Relaxed surfaces of SrCa2Pt (Cmcm)

Miller indices refer to the conventional cell with roughly a = 4.2 Å, b = 13.1 Å, c = 9.4 Å. A slab's termination, or an adsorbate's site, needn't be the most stable one. Unless it was free, the lattice is the bulk crystal's, which may come from another functional.

A (010) slab (8 Ca, 4 Pt and 4 Sr atoms), relaxed in RPBE:
16
Lattice="4.2018 0 0 0 9.3543 0 0 0 26.726" pbc="T T F"
Sr 0 7.016 7.444
Ca 2.101 0.648 8.639
Ca 2.101 4.029 8.639
Pt 2.101 7.016 9.659
Pt 0 2.339 10.017
Ca 0 5.316 11.14
Ca 0 8.716 11.14
Sr 2.101 2.339 12.371
Sr 2.101 7.016 14.355
Ca 0 0.639 15.586
Ca 0 4.038 15.586
Pt 0 7.016 16.709
Pt 2.101 2.339 17.067
Ca 2.101 5.325 18.087
Ca 2.101 8.707 18.087
Sr 0 2.339 19.282

A (010) slab with O added as an adsorbate (16 Ca, 1 O, 8 Pt and 8 Sr atoms), relaxed in RPBE with the first 16 atoms held:
33
Lattice="8.4037 0 0 0 9.3543 0 0 0 26.726" pbc="T T F"
Sr 0 7.016 6.194
Sr 4.202 7.016 6.194
Ca 2.101 0.648 7.389
Ca 6.303 0.648 7.389
Ca 2.101 4.029 7.389
Ca 6.303 4.029 7.389
Pt 2.101 7.016 8.409
Pt 6.303 7.016 8.409
Pt 0 2.339 8.767
Pt 4.202 2.339 8.767
Ca 0 5.316 9.89
Ca 4.202 5.316 9.89
Ca 0 8.716 9.89
Ca 4.202 8.716 9.89
Sr 2.101 2.339 11.121
Sr 6.303 2.339 11.121
Sr 2.126 7.146 13.092
Sr 6.277 7.146 13.092
Ca 0 4.14 14.189
Ca 4.202 4.137 14.18
Ca 0 0.726 14.371
Ca 4.202 0.671 14.531
Pt 0 7.008 15.299
Pt 4.202 7.111 15.446
Pt 2.116 2.544 15.634
Pt 6.288 2.544 15.634
Ca 2.118 5.428 16.672
Ca 6.286 5.428 16.672
Ca 1.799 8.823 17.124
Ca 6.604 8.823 17.124
Sr 4.202 2.489 17.879
O 0 0.204 18.032
Sr 0 2.465 18.016

A (010) slab with O added as an adsorbate (16 Ca, 1 O, 8 Pt and 8 Sr atoms), relaxed in RPBE with the first 16 atoms held:
33
Lattice="8.4037 0 0 0 9.3543 0 0 0 26.726" pbc="T T F"
Sr 0 7.016 6.194
Sr 4.202 7.016 6.194
Ca 2.101 0.648 7.389
Ca 6.303 0.648 7.389
Ca 2.101 4.029 7.389
Ca 6.303 4.029 7.389
Pt 2.101 7.016 8.409
Pt 6.303 7.016 8.409
Pt 0 2.339 8.767
Pt 4.202 2.339 8.767
Ca 0 5.316 9.89
Ca 4.202 5.316 9.89
Ca 0 8.716 9.89
Ca 4.202 8.716 9.89
Sr 2.101 2.339 11.121
Sr 6.303 2.339 11.121
Sr 2.101 7.054 13.119
Sr 6.303 7.119 13.075
Ca 4.329 4.104 14.182
Ca 8.277 4.104 14.182
Ca 0.023 0.666 14.331
Ca 4.179 0.666 14.331
Pt 2.101 2.599 15.243
Pt 4.244 7.051 15.423
Pt 8.362 7.051 15.423
Pt 6.303 2.322 15.744
Ca 2.101 5.337 16.586
Ca 6.303 5.296 16.816
Ca 6.303 8.73 16.801
Ca 2.101 8.695 17.135
Sr 0.229 2.259 18.001
Sr 3.973 2.259 18.001
O 2.101 1.004 18.47

A (010) slab (16 Ca, 8 Pt and 8 Sr atoms), relaxed in RPBE with the first 16 atoms held:
32
Lattice="8.4037 0 0 0 9.3543 0 0 0 26.726" pbc="T T F"
Sr 0 7.016 6.194
Sr 4.202 7.016 6.194
Ca 2.101 0.648 7.389
Ca 6.303 0.648 7.389
Ca 2.101 4.029 7.389
Ca 6.303 4.029 7.389
Pt 2.101 7.016 8.409
Pt 6.303 7.016 8.409
Pt 0 2.339 8.767
Pt 4.202 2.339 8.767
Ca 0 5.316 9.89
Ca 4.202 5.316 9.89
Ca 0 8.716 9.89
Ca 4.202 8.716 9.89
Sr 2.101 2.339 11.121
Sr 6.303 2.339 11.121
Sr 2.101 6.993 13.105
Sr 6.302 6.993 13.105
Ca 0 0.616 14.336
Ca 4.202 0.618 14.334
Ca 0 4.013 14.341
Ca 4.202 4.017 14.342
Pt 0 6.994 15.454
Pt 4.202 6.992 15.453
Pt 2.102 2.315 15.819
Pt 6.302 2.315 15.819
Ca 2.1 5.303 16.841
Ca 6.303 5.303 16.841
Ca 2.104 8.681 16.835
Ca 6.3 8.681 16.835
Sr 0 2.307 18.036
Sr 4.202 2.316 18.035

A (010) slab with O2H added as an adsorbate (16 Ca, 1 H, 2 O, 8 Pt and 8 Sr atoms), relaxed in RPBE with the first 16 atoms held:
35
Lattice="8.4037 0 0 0 9.3543 0 0 0 26.726" pbc="T T F"
Sr 0 7.016 6.194
Sr 4.202 7.016 6.194
Ca 2.101 0.648 7.389
Ca 6.303 0.648 7.389
Ca 2.101 4.029 7.389
Ca 6.303 4.029 7.389
Pt 2.101 7.016 8.409
Pt 6.303 7.016 8.409
Pt 0 2.339 8.767
Pt 4.202 2.339 8.767
Ca 0 5.316 9.89
Ca 4.202 5.316 9.89
Ca 0 8.716 9.89
Ca 4.202 8.716 9.89
Sr 2.101 2.339 11.121
Sr 6.303 2.339 11.121
Sr 2.112 7.015 13.084
Sr 6.303 7.005 13.072
Ca 0.051 0.623 14.348
Ca 0.066 4.033 14.343
Ca 4.163 0.631 14.355
Ca 4.142 4.047 14.368
Pt 4.241 7.014 15.395
Pt 8.381 7.013 15.353
Pt 2.102 2.319 15.834
Pt 6.306 2.339 15.76
Ca 6.339 5.317 16.745
Ca 6.306 8.7 16.766
Ca 2.073 5.385 17.032
Ca 2.121 8.614 16.977
Sr 8.38 2.299 17.997
Sr 4.224 2.352 18.003
O 1.963 7.019 18.598
H 3.901 6.665 18.754
O 3.117 6.162 19.088

A (010) slab with H added as an adsorbate (16 Ca, 1 H, 8 Pt and 8 Sr atoms), relaxed in RPBE with the first 16 atoms held:
33
Lattice="8.4037 0 0 0 9.3543 0 0 0 26.726" pbc="T T F"
Sr 0 7.016 6.194
Sr 4.202 7.016 6.194
Ca 2.101 0.648 7.389
Ca 6.303 0.648 7.389
Ca 2.101 4.029 7.389
Ca 6.303 4.029 7.389
Pt 2.101 7.016 8.409
Pt 6.303 7.016 8.409
Pt 0 2.339 8.767
Pt 4.202 2.339 8.767
Ca 0 5.316 9.89
Ca 4.202 5.316 9.89
Ca 0 8.716 9.89
Ca 4.202 8.716 9.89
Sr 2.101 2.339 11.121
Sr 6.303 2.339 11.121
Sr 2.101 7.017 13.136
Sr 6.303 7.05 13.101
Ca 0.001 0.643 14.327
Ca 4.2 0.643 14.327
Ca 4.264 4.062 14.285
Ca 8.342 4.062 14.285
Pt 4.216 7.041 15.462
Pt 8.39 7.041 15.462
Pt 2.101 2.434 15.559
Pt 6.303 2.331 15.816
Ca 2.101 5.337 16.748
Ca 6.303 8.715 16.819
Ca 6.303 5.298 16.863
Ca 2.101 8.756 16.945
Sr 0.144 2.263 17.982
Sr 4.058 2.263 17.982
H 2.101 0.86 18.765

A (010) slab with H added as an adsorbate (16 Ca, 1 H, 8 Pt and 8 Sr atoms), relaxed in RPBE with the first 16 atoms held:
33
Lattice="8.4037 0 0 0 9.3543 0 0 0 26.726" pbc="T T F"
Sr 0 7.016 6.194
Sr 4.202 7.016 6.194
Ca 2.101 0.648 7.389
Ca 6.303 0.648 7.389
Ca 2.101 4.029 7.389
Ca 6.303 4.029 7.389
Pt 2.101 7.016 8.409
Pt 6.303 7.016 8.409
Pt 0 2.339 8.767
Pt 4.202 2.339 8.767
Ca 0 5.316 9.89
Ca 4.202 5.316 9.89
Ca 0 8.716 9.89
Ca 4.202 8.716 9.89
Sr 2.101 2.339 11.121
Sr 6.303 2.339 11.121
Sr 2.13 7.05 13.117
Sr 6.273 7.05 13.117
Ca 0 0.653 14.262
Ca 0 4.058 14.28
Ca 4.202 4.057 14.281
Ca 4.202 0.627 14.464
Pt 0 7.002 15.373
Pt 4.202 7.077 15.526
Pt 2.076 2.379 15.739
Pt 6.328 2.379 15.739
Ca 2.109 5.354 16.773
Ca 6.295 5.354 16.773
Ca 1.9 8.752 16.968
Ca 6.504 8.752 16.968
Sr 4.202 2.378 17.938
Sr 0 2.355 18.009
H 0 9.312 18.323

A (010) slab with H added as an adsorbate (16 Ca, 1 H, 8 Pt and 8 Sr atoms), relaxed in RPBE with the first 16 atoms held:
33
Lattice="8.4037 0 0 0 9.3543 0 0 0 26.726" pbc="T T F"
Sr 0 7.016 6.194
Sr 4.202 7.016 6.194
Ca 2.101 0.648 7.389
Ca 6.303 0.648 7.389
Ca 2.101 4.029 7.389
Ca 6.303 4.029 7.389
Pt 2.101 7.016 8.409
Pt 6.303 7.016 8.409
Pt 0 2.339 8.767
Pt 4.202 2.339 8.767
Ca 0 5.316 9.89
Ca 4.202 5.316 9.89
Ca 0 8.716 9.89
Ca 4.202 8.716 9.89
Sr 2.101 2.339 11.121
Sr 6.303 2.339 11.121
Sr 2.077 7.016 13.112
Sr 6.326 7.016 13.112
Ca 0 0.629 14.384
Ca 4.202 0.635 14.37
Ca 0 4.048 14.384
Ca 4.202 4.042 14.37
Pt 4.202 7.016 15.466
Pt 0 7.016 15.622
Pt 2.101 2.339 15.855
Pt 6.303 2.339 15.855
Ca 2.121 5.333 16.894
Ca 6.283 5.333 16.894
Ca 2.121 8.699 16.894
Ca 6.283 8.699 16.894
H 0 7.016 17.379
Sr 0 2.339 18.067
Sr 4.202 2.339 18.077

A (010) slab (8 Ca, 4 Pt and 4 Sr atoms), relaxed in r2SCAN:
16
Lattice="4.2018 0 0 0 9.3543 0 0 0 26.6406" pbc="T T F"
Sr 0 7.016 7.618
Ca 2.101 0.665 8.74
Ca 2.101 4.012 8.74
Pt 2.101 7.016 9.771
Pt 0 2.339 10.065
Ca 0 5.321 11.169
Ca 0 8.711 11.169
Sr 2.101 2.339 12.346
Sr 2.101 7.016 14.294
Ca 0 0.644 15.472
Ca 0 4.033 15.472
Pt 0 7.016 16.575
Pt 2.101 2.339 16.87
Ca 2.101 5.342 17.901
Ca 2.101 8.69 17.901
Sr 0 2.339 19.023

A (010) slab with O added as an adsorbate (16 Ca, 1 O, 8 Pt and 8 Sr atoms), relaxed in r2SCAN with the first 16 atoms held:
33
Lattice="8.4037 0 0 0 9.3543 0 0 0 26.6406" pbc="T T F"
Sr 0 7.016 6.368
Sr 4.202 7.016 6.368
Ca 2.101 0.665 7.49
Ca 6.303 0.665 7.49
Ca 2.101 4.012 7.49
Ca 6.303 4.012 7.49
Pt 2.101 7.016 8.521
Pt 6.303 7.016 8.521
Pt 0 2.339 8.815
Pt 4.202 2.339 8.815
Ca 0 5.321 9.919
Ca 4.202 5.321 9.919
Ca 0 8.711 9.919
Ca 4.202 8.711 9.919
Sr 2.101 2.339 11.096
Sr 6.303 2.339 11.096
Sr 2.096 6.841 13.014
Sr 6.307 6.841 13.014
Ca 0 0.458 13.992
Ca 4.202 0.516 14.034
Ca 0 3.934 14.303
Ca 4.202 3.935 14.561
Pt 4.202 7.175 15.17
Pt 0 6.842 15.276
Pt 2.011 2.01 15.374
Pt 6.393 2.01 15.374
Ca 2.041 8.612 16.483
Ca 6.363 8.612 16.483
O 4.202 4.342 16.834
Ca 2.269 5.294 16.81
Ca 6.134 5.294 16.81
Sr 0 2.209 17.636
Sr 4.202 2.202 17.613

A (010) slab with O added as an adsorbate (16 Ca, 1 O, 8 Pt and 8 Sr atoms), relaxed in r2SCAN with the first 16 atoms held:
33
Lattice="8.4037 0 0 0 9.3543 0 0 0 26.6406" pbc="T T F"
Sr 0 7.016 6.368
Sr 4.202 7.016 6.368
Ca 2.101 0.665 7.49
Ca 6.303 0.665 7.49
Ca 2.101 4.012 7.49
Ca 6.303 4.012 7.49
Pt 2.101 7.016 8.521
Pt 6.303 7.016 8.521
Pt 0 2.339 8.815
Pt 4.202 2.339 8.815
Ca 0 5.321 9.919
Ca 4.202 5.321 9.919
Ca 0 8.711 9.919
Ca 4.202 8.711 9.919
Sr 2.101 2.339 11.096
Sr 6.303 2.339 11.096
Sr 2.101 7.038 13.048
Sr 6.304 7.104 13
Ca 4.351 4.092 14.047
Ca 8.256 4.092 14.048
Ca 0.039 0.648 14.188
Ca 4.162 0.648 14.189
Pt 2.102 2.618 14.954
Pt 4.244 7.012 15.278
Pt 8.361 7.013 15.279
Pt 6.303 2.283 15.514
Ca 2.101 5.3 16.356
Ca 6.302 5.281 16.63
Ca 6.302 8.69 16.581
Ca 2.097 8.578 16.983
Sr 0.25 2.215 17.672
Sr 3.951 2.215 17.673
O 2.1 0.97 18.15

A (010) slab (16 Ca, 8 Pt and 8 Sr atoms), relaxed in r2SCAN with the first 16 atoms held:
32
Lattice="8.4037 0 0 0 9.3543 0 0 0 26.6406" pbc="T T F"
Sr 0 7.016 6.368
Sr 4.202 7.016 6.368
Ca 2.101 0.665 7.49
Ca 6.303 0.665 7.49
Ca 2.101 4.012 7.49
Ca 6.303 4.012 7.49
Pt 2.101 7.016 8.521
Pt 6.303 7.016 8.521
Pt 0 2.339 8.815
Pt 4.202 2.339 8.815
Ca 0 5.321 9.919
Ca 4.202 5.321 9.919
Ca 0 8.711 9.919
Ca 4.202 8.711 9.919
Sr 2.101 2.339 11.096
Sr 6.303 2.339 11.096
Sr 2.105 7.008 13.05
Sr 6.299 7.008 13.05
Ca 0 0.638 14.224
Ca 4.202 0.641 14.227
Ca 0 4.028 14.225
Ca 4.202 4.026 14.227
Pt 0 7.009 15.324
Pt 4.202 7.009 15.328
Pt 2.1 2.331 15.626
Pt 6.304 2.331 15.626
Ca 2.1 5.338 16.653
Ca 6.303 5.338 16.653
Ca 2.102 8.684 16.656
Ca 6.302 8.684 16.656
Sr 0 2.333 17.778
Sr 4.202 2.335 17.775
